Relaxed point defects in LuCoGa5 (P4/mmm)

Each is one defect in a periodic cell, named by the atoms that it adds and removes. Nearby atoms may have rearranged, and its site needn't be the most stable one. Unless it was free, the lattice is the bulk crystal's, which may come from another functional.

One interstitial H atom (Co2Ga10HLu2), relaxed in r2SCAN with the lattice free:
15
Lattice="-4.096 -4.0961 0 -8.3345 0.1423 0 20.8363 -0.3557 -6.6877" pbc="T T T"
Lu 12.481 -0.235 -6.677
Ga 10.447 -2.27 -6.582
Ga 6.264 -4.195 -4.673
Ga 4.283 -2.214 -4.673
Ga 8.349 -2.244 -4.622
Ga 6.234 -0.128 -4.622
H 3.02 -1.22 -3.346
Co 4.079 -0.16 -3.346
Co 8.321 -0.157 -3.346
Ga 0.015 -2.102 -2.069
Ga 6.234 -0.128 -2.069
Ga -2.071 -4.052 -2.019
Ga -4.051 -2.071 -2.019
Ga -6.222 -1.985 -0.11
Lu -4.188 0.049 -0.015
